Relaxed point defects in Cd2OTe (I-42d)

Each is one defect in a periodic cell, named by the atoms that it adds and removes. Nearby atoms may have rearranged, and its site needn't be the most stable one. Unless it was free, the lattice is the bulk crystal's, which may come from another functional.

One interstitial Cd atom (Cd25O12Te12), loosely relaxed in r2SCAN:
49
Lattice="2.8981 -8.6944 -5.6637 2.8981 8.6944 -5.6637 8.6944 -2.8981 5.6637" pbc="T T T"
O 5.783 0.047 -11.209
O 5.75 -2.887 -8.434
Te 8.689 0.013 -8.441
O 5.676 2.957 -8.422
Cd 4.31 -3.817 -7.052
Cd 7.16 -1.912 -7.05
Cd 4.049 2.194 -7.044
Te 5.474 0 -5.859
O 8.568 -3.048 -5.82
Te 5.709 -5.832 -5.635
O 2.895 -2.894 -5.645
Te 5.821 5.736 -5.445
O 3.019 2.721 -5.144
Cd 7.516 1.419 -4.616
Cd 9.499 -1.638 -4.472
Cd 7.717 -4.395 -4.265
Cd 3.743 -7.206 -4.094
Cd 13.54 -4.278 -4.103
Cd 3.877 -1.56 -4.149
Cd 2.077 1.119 -3.967
Cd 3.908 4.279 -3.935
O 8.465 -0.07 -3.346
Te 11.455 -2.859 -2.851
O 8.691 -5.768 -2.819
Te 5.89 -2.882 -2.734
Te 5.892 2.715 -2.732
O 2.986 -0.226 -2.574
Cd 10.426 0.645 -2.627
Cd 7.374 -0.736 -1.522
Cd 7.206 4.872 -1.532
Cd 7.247 -6.658 -1.414
Cd 10.125 -4.859 -1.369
Cd 4.263 -4.795 -1.432
Cd 4.368 0.866 -1.26
Cd 1.492 -0.979 -1.112
O 5.747 -5.747 -0.069
Te 8.685 -8.646 0.022
Te 8.661 -2.862 0.038
Cd 9.633 0.353 -0.04
Te 8.761 3.092 -0.008
O 5.92 0.03 0.055
Cd 6.601 -4.304 1.358
Cd 6.765 1.595 1.383
Cd 10.664 -7.171 1.461
Cd 4.961 -1.348 1.462
Te 8.74 -5.541 2.812
O 5.806 -2.853 2.848
Te 8.665 -0.028 2.853
Cd 7.236 -2.063 4.322

One interstitial Cd atom (Cd25O12Te12, charge +1, atomic moments summing to 0.6 μB), loosely relaxed in r2SCAN:
49
Lattice="2.8981 -8.6944 -5.6637 2.8981 8.6944 -5.6637 8.6944 -2.8981 5.6637" pbc="T T T"
O 5.778 0.027 -11.222
O 5.744 -2.905 -8.469
Te 8.703 0.016 -8.427
O 5.704 2.956 -8.437
Cd 4.303 -3.782 -7.054
Cd 7.164 -1.941 -7.087
Cd 4.169 2.122 -7.039
O 8.576 -3.051 -5.825
Te 5.548 -0.037 -5.8
Te 5.689 -5.807 -5.646
Te 5.815 5.743 -5.456
O 2.955 2.765 -5.297
Cd 9.479 -1.647 -4.468
Cd 7.575 1.401 -4.54
Cd 7.722 -4.405 -4.275
Cd 9.599 -7.144 -4.188
Cd 13.548 -4.32 -4.155
Cd 3.756 -7.225 -4.109
Cd 3.856 -1.548 -4.135
Cd 2.123 1.186 -3.972
Cd 3.879 4.272 -4.007
O 8.532 -0.081 -3.22
Te 11.491 -2.826 -2.873
O 8.688 -5.732 -2.778
Te 5.867 -2.897 -2.755
Te 5.836 2.691 -2.753
O 8.703 5.817 -2.8
Cd 10.532 0.637 -2.709
O 2.981 -0.191 -2.583
Cd 7.161 4.846 -1.582
Cd 7.267 -0.763 -1.518
Cd 7.235 -6.642 -1.4
Cd 4.277 -4.81 -1.411
Cd 10.121 -4.782 -1.361
Cd 4.345 0.881 -1.224
Cd 1.515 -0.965 -1.115
Te 8.673 -8.645 0.022
O 5.754 -5.754 -0.026
O 11.577 -5.755 0.007
Cd 9.555 0.399 -0.037
Te 8.669 3.048 0.015
Te 8.676 -2.774 0.055
O 5.893 0.026 0.083
Cd 10.705 -7.191 1.42
Cd 6.629 -4.303 1.372
Cd 4.945 -1.374 1.48
Te 8.773 -5.565 2.813
Te 8.675 -0.018 2.875
Cd 7.235 -2.064 4.321
